Relaxed structures: P2/c Lu2WO6(100) on Pa-3 FeS2(100)

1 cell of Lu2WO6(100) on 2 of FeS2(100), with [010] along [010]; the film is strained by +3.5% and −2.9% in the plane and +0.1% along its normal. The learned potential PET-MAD placed the film on the substrate, for up to three pairs of terminations. DFT then relaxed up to 6 Å on each side of the interface, with the rest of the substrate held and the rest of the film rigid, and the same atoms of each slab alone.

The strained slab of P2/c Lu2WO6(100) alone (24 Lu, 72 O and 12 W atoms), relaxed in r2SCAN+rVV10:
108
Lattice="5.3892 0 0 0 10.7784 0 0 0 35.84" pbc="T T F"
O 5.274 6.015 6.933
Lu 3.865 7.772 7.54
O 4.719 9.771 7.602
O 1.815 4.088 7.692
O 2.426 9.304 8.098
W 0.851 5.425 8.328
O 2.116 6.811 8.404
O 2.304 1.238 8.568
W 3.623 10.68 8.827
O 4.719 1.496 9.012
Lu 3.245 3.146 9.199
O 4.938 7.213 9.187
O 4.898 4.619 9.344
Lu 1.113 8.621 9.613
O 4.868 10.007 10.12
O 2.197 4.866 10.198
O 2.413 10.304 10.396
Lu 0.875 1.074 10.49
Lu 3.865 6.192 10.778
O 2.614 2.381 11.107
O 2.397 7.775 11.113
O 5.256 2.726 11.578
O 5.186 8.021 11.719
Lu 1.52 4.074 12.132
Lu 3.624 9.551 12.094
O 0.009 5.648 12.23
O 5.156 0.373 12.3
W 3.925 1.912 12.702
W 1.204 7.306 12.708
O 2.622 5.982 12.79
O 2.575 0.619 12.882
O 3.383 3.542 13.337
O 1.76 8.931 13.34
O 0.615 3.934 14.193
O 4.528 9.317 14.193
Lu 0.855 0.034 14.29
Lu 4.285 5.426 14.291
O 4.528 1.534 14.385
O 0.613 6.919 14.384
O 1.759 1.92 15.239
O 3.38 7.311 15.239
O 2.658 4.769 15.781
O 2.484 10.156 15.779
W 1.171 3.532 15.907
W 3.97 8.923 15.908
Lu 3.555 1.355 16.401
O 0.065 5.167 16.368
Lu 1.586 6.742 16.4
O 5.078 10.559 16.366
O 5.085 2.824 16.84
O 0.056 8.211 16.839
O 2.333 3.035 17.485
O 2.808 8.426 17.488
Lu 3.978 4.493 17.892
Lu 1.164 9.883 17.893
O 2.811 0.56 18.299
O 2.333 5.95 18.299
O 0.057 0.778 18.947
O 5.086 6.165 18.949
Lu 1.588 2.245 19.383
O 0.069 3.821 19.413
Lu 3.553 7.633 19.386
O 5.074 9.209 19.415
W 3.971 0.066 19.878
W 1.172 5.454 19.877
O 2.662 4.219 20.003
O 2.479 9.612 20.006
O 3.383 1.678 20.546
O 1.76 7.066 20.548
O 0.615 2.07 21.401
O 4.528 7.452 21.401
Lu 4.285 3.562 21.499
Lu 0.855 8.948 21.498
O 0.613 5.055 21.592
O 4.528 10.448 21.593
O 1.759 0.056 22.447
O 3.38 5.446 22.447
O 2.658 2.904 22.99
O 2.484 8.291 22.988
W 1.171 1.668 23.115
W 3.97 7.058 23.116
O 0.053 3.284 23.611
O 5.099 8.713 23.586
Lu 3.559 10.275 23.634
Lu 1.607 4.827 23.66
O 5.162 0.892 24.09
O 0.012 6.321 24.056
O 2.405 1.13 24.697
O 2.781 6.6 24.696
Lu 1.176 8.065 25.035
Lu 4.046 2.612 25.242
O 2.451 4.078 25.466
O 2.914 9.417 25.618
O 5.137 4.285 26.412
Lu 3.539 5.648 26.445
O 0.135 9.679 26.439
Lu 1.753 0.403 26.581
O 0.192 1.85 26.625
O 5.255 7.137 26.639
O 2.629 2.266 27.296
W 1.13 3.366 27.396
O 2.721 7.627 27.436
W 4.085 8.997 27.38
O 1.984 5.1 27.891
O 3.196 10.34 28.073
Lu 1.006 6.905 28.31
O 4.941 8.443 28.892
O 0.509 3.235 28.981

The interface (36 Fe, 24 Lu, 72 O, 72 S and 12 W atoms), relaxed in r2SCAN+rVV10:
216
Lattice="5.3892 0 0 0 10.7784 0 0 0 60.48" pbc="T T F"
S 4.743 2.061 7.111
S 3.337 4.755 7.114
S 4.743 7.45 7.111
S 3.337 10.144 7.114
Fe 5.34 0.066 7.831
Fe 2.745 2.758 7.831
Fe 5.34 5.455 7.831
Fe 2.745 8.147 7.831
S 2.064 0.661 8.25
S 0.63 3.357 8.248
S 2.064 6.05 8.25
S 0.63 8.746 8.248
S 4.77 0.629 9.782
S 3.316 3.322 9.782
S 4.77 6.018 9.782
S 3.316 8.712 9.782
Fe 5.384 2.689 10.394
Fe 2.704 5.382 10.395
Fe 5.384 8.078 10.394
Fe 2.704 10.772 10.395
S 2.068 2.064 11.01
S 0.629 4.759 11.01
S 2.068 7.453 11.01
S 0.629 10.148 11.01
S 4.77 2.075 12.454
S 3.314 4.77 12.454
S 4.77 7.465 12.454
S 3.314 10.159 12.454
Fe 0 0 13.073
Fe 2.695 2.695 13.073
Fe 0 5.389 13.073
Fe 2.695 8.084 13.073
S 2.075 0.619 13.692
S 0.619 3.314 13.692
S 2.075 6.008 13.692
S 0.619 8.703 13.692
S 4.77 0.619 15.148
S 3.314 3.314 15.148
S 4.77 6.008 15.148
S 3.314 8.703 15.148
Fe 2.695 0 15.768
Fe 0 2.695 15.768
Fe 2.695 5.389 15.768
Fe 0 8.084 15.768
S 2.075 2.075 16.387
S 0.619 4.77 16.387
S 2.075 7.465 16.387
S 0.619 10.159 16.387
S 4.77 2.075 17.843
S 3.314 4.77 17.843
S 4.77 7.465 17.843
S 3.314 10.159 17.843
Fe 0 0 18.462
Fe 2.695 2.695 18.462
Fe 0 5.389 18.462
Fe 2.695 8.084 18.462
S 2.075 0.619 19.081
S 0.619 3.314 19.081
S 2.075 6.008 19.081
S 0.619 8.703 19.081
S 4.77 0.619 20.538
S 3.314 3.314 20.538
S 4.77 6.008 20.538
S 3.314 8.703 20.538
Fe 2.695 0 21.157
Fe 0 2.695 21.157
Fe 2.695 5.389 21.157
Fe 0 8.084 21.157
S 2.075 2.075 21.776
S 0.619 4.77 21.776
S 2.075 7.465 21.776
S 0.619 10.159 21.776
S 4.77 2.075 23.232
S 3.314 4.77 23.232
S 4.77 7.465 23.232
S 3.314 10.159 23.232
Fe 0 0 23.851
Fe 2.695 2.695 23.851
Fe 0 5.389 23.851
Fe 2.695 8.084 23.851
S 2.075 0.619 24.47
S 0.619 3.314 24.47
S 2.075 6.008 24.47
S 0.619 8.703 24.47
S 4.764 0.626 25.9
S 3.319 3.328 25.919
S 4.765 6.01 25.933
S 3.316 8.693 25.926
Fe 0 2.7 26.545
Fe 2.7 10.768 26.52
Fe 2.689 5.393 26.566
Fe 5.385 8.077 26.553
S 2.075 2.08 27.137
S 0.625 10.144 27.113
S 0.617 4.769 27.182
S 2.079 7.458 27.204
S 3.337 10.109 28.613
S 4.761 2.059 28.666
S 3.308 4.753 28.703
S 4.757 7.412 28.71
Fe 2.654 2.647 29.128
Fe 0.032 10.732 29.063
Fe 0.033 5.34 29.179
Fe 2.689 8.044 29.265
S 2.027 0.651 29.663
S 0.653 3.34 29.843
S 0.652 8.774 29.768
S 2.048 6.008 29.919
O 3.187 8.429 31.291
Lu 1.628 10.139 31.99
O 4.96 6.498 32.088
O 2.691 1.335 32.319
O 0.27 0.995 32.431
W 4.035 7.833 32.827
O 5.275 9.265 32.94
O 0.053 3.652 33.053
W 1.385 2.306 33.332
O 2.478 3.887 33.476
Lu 0.978 5.54 33.6
O 2.749 9.544 33.649
O 2.602 7.02 33.703
Lu 4.179 0.353 33.867
O 5.217 7.284 34.569
O 2.536 1.637 34.701
O 0.096 1.921 34.802
Lu 3.989 3.5 35.012
Lu 1.49 8.666 35.195
O 0.296 4.85 35.526
O 5.34 10.214 35.532
O 2.917 5.165 36.019
O 2.699 10.406 36.241
Lu 1.238 1.206 36.569
Lu 4.549 6.529 36.568
O 3.024 8.057 36.632
O 2.79 2.828 36.767
W 1.568 4.365 37.13
W 4.191 9.756 37.118
O 0.237 8.419 37.202
O 0.18 3.088 37.273
O 4.774 0.597 37.771
O 1.007 5.987 37.769
O 2.152 0.983 38.624
O 3.628 6.379 38.624
Lu 3.868 2.479 38.722
Lu 1.91 7.87 38.722
O 2.153 3.978 38.816
O 3.627 9.364 38.815
O 4.773 4.365 39.67
O 1.005 9.755 39.67
O 0.108 1.822 40.211
O 0.283 7.213 40.213
W 1.594 0.589 40.339
W 4.184 5.977 40.338
O 2.702 2.225 40.797
Lu 1.179 3.799 40.833
O 3.079 7.612 40.799
Lu 4.6 9.187 40.832
O 2.709 5.268 41.271
O 3.07 10.656 41.271
O 0.432 0.092 41.92
O 5.347 5.48 41.917
Lu 4.177 1.549 42.324
Lu 1.602 6.938 42.324
O 0.436 3.005 42.73
O 5.347 8.394 42.73
O 3.071 3.222 43.379
O 2.711 8.609 43.381
O 2.698 0.875 43.846
Lu 4.601 4.689 43.815
O 3.083 6.266 43.844
Lu 1.177 10.078 43.818
W 1.596 2.51 44.309
W 4.185 7.899 44.309
O 0.103 1.278 44.437
O 0.287 6.663 44.435
O 1.007 4.122 44.977
O 4.774 9.511 44.979
O 3.628 4.514 45.833
O 2.152 9.897 45.832
Lu 3.868 0.615 45.93
Lu 1.91 6.006 45.931
O 2.153 2.114 46.024
O 3.627 7.5 46.024
O 4.773 2.5 46.878
O 1.005 7.891 46.879
O 0.283 5.349 47.421
O 0.108 10.736 47.419
W 4.184 4.112 47.547
W 1.594 9.503 47.548
O 2.709 0.38 48.035
O 3.075 5.718 48.009
Lu 4.607 7.341 48.009
Lu 1.167 1.91 48.096
O 3.071 8.784 48.423
O 2.789 3.348 48.586
O 5.372 3.631 49.131
O 0.446 9.004 49.133
Lu 4.193 10.463 49.525
Lu 1.694 5.003 49.635
O 0.058 6.554 49.908
O 0.365 1.144 49.989
O 2.861 6.766 50.449
O 2.932 1.449 50.818
Lu 4.621 2.792 50.989
O 2.837 9.695 51.051
Lu 1.316 8.169 51.216
O 3.189 4.461 51.284
W 4.345 5.963 51.298
O 0.292 4.702 51.547
W 1.569 0.651 51.828
O 0.239 10.053 51.826
O 0.593 1.985 52.48
O 4.759 7.254 52.471
Lu 3.685 9.234 52.94
O 2.123 8.041 53.082
O 2.504 0.281 53.305

The strained slab of P2/c Lu2WO6(100) alone (24 Lu, 72 O and 12 W atoms), relaxed in r2SCAN+rVV10:
108
Lattice="5.3892 0 0 0 10.7784 0 0 0 35.84" pbc="T T F"
O 3.319 8.426 7.022
Lu 1.886 10.042 7.57
O 2.94 1.221 7.745
O 5.109 6.43 7.785
O 0.553 0.901 7.968
O 0.652 3.602 8.124
W 4.191 7.774 8.476
O 0.128 9.181 8.495
W 1.686 2.256 8.778
O 2.774 3.871 9.216
Lu 1.194 5.458 9.198
Lu 4.409 0.362 9.331
O 2.711 7.004 9.343
O 2.902 9.583 9.293
O 2.814 1.574 10.217
O 0.32 2.026 10.226
O 5.304 7.304 10.224
Lu 1.533 8.701 10.75
Lu 4.055 3.364 10.836
O 0.357 4.82 11.06
O 5.345 10.264 11.12
O 2.957 5.115 11.71
O 2.645 10.38 11.9
Lu 1.216 1.176 12.12
Lu 4.562 6.545 12.134
O 3.033 8.04 12.207
O 2.704 2.766 12.379
W 1.544 4.364 12.719
W 4.173 9.747 12.713
O 0.099 3.084 12.811
O 0.23 8.433 12.794
O 4.747 0.59 13.361
O 0.981 5.979 13.359
O 2.126 0.976 14.214
O 3.602 6.372 14.215
Lu 3.842 2.472 14.312
Lu 1.883 7.863 14.313
O 2.126 3.971 14.406
O 3.601 9.357 14.406
O 4.746 4.357 15.26
O 0.978 9.748 15.261
O 0.082 1.815 15.801
O 0.256 7.206 15.803
W 1.568 0.582 15.93
W 4.158 5.97 15.929
O 2.676 2.218 16.387
Lu 1.153 3.792 16.423
O 3.052 7.604 16.389
Lu 4.573 9.179 16.422
O 2.683 5.261 16.862
O 3.043 10.649 16.861
O 0.406 0.085 17.51
O 5.32 5.473 17.507
Lu 4.151 1.542 17.914
Lu 1.576 6.931 17.914
O 0.409 2.998 18.32
O 5.32 8.387 18.32
O 3.045 3.215 18.969
O 2.684 8.602 18.971
O 2.671 0.868 19.436
Lu 4.575 4.682 19.405
O 3.056 6.258 19.434
Lu 1.151 10.07 19.408
W 1.569 2.503 19.899
W 4.159 7.892 19.899
O 0.076 1.271 20.027
O 0.26 6.656 20.025
O 0.981 4.115 20.567
O 4.747 9.504 20.57
O 3.602 4.507 21.423
O 2.126 9.89 21.423
Lu 3.842 0.607 21.52
Lu 1.883 5.999 21.521
O 2.126 2.107 21.615
O 3.601 7.492 21.614
O 4.746 2.493 22.469
O 0.978 7.884 22.469
O 0.256 5.342 23.011
O 0.082 10.729 23.009
W 4.158 4.105 23.137
W 1.568 9.496 23.138
O 2.682 0.372 23.625
O 3.048 5.711 23.599
Lu 4.58 7.334 23.599
Lu 1.141 1.903 23.686
O 3.045 8.777 24.013
O 2.762 3.341 24.176
O 5.346 3.624 24.721
O 0.42 8.997 24.723
Lu 4.166 10.455 25.115
Lu 1.667 4.996 25.225
O 0.032 6.546 25.498
O 0.338 1.136 25.579
O 2.835 6.759 26.039
O 2.905 1.442 26.409
Lu 4.594 2.785 26.579
O 2.81 9.688 26.641
Lu 1.289 8.162 26.806
O 3.163 4.454 26.874
W 4.318 5.956 26.889
O 0.266 4.695 27.137
W 1.542 0.644 27.418
O 0.213 10.045 27.416
O 0.566 1.978 28.07
O 4.733 7.246 28.061
Lu 3.658 9.227 28.53
O 2.096 8.034 28.672
O 2.477 0.274 28.896
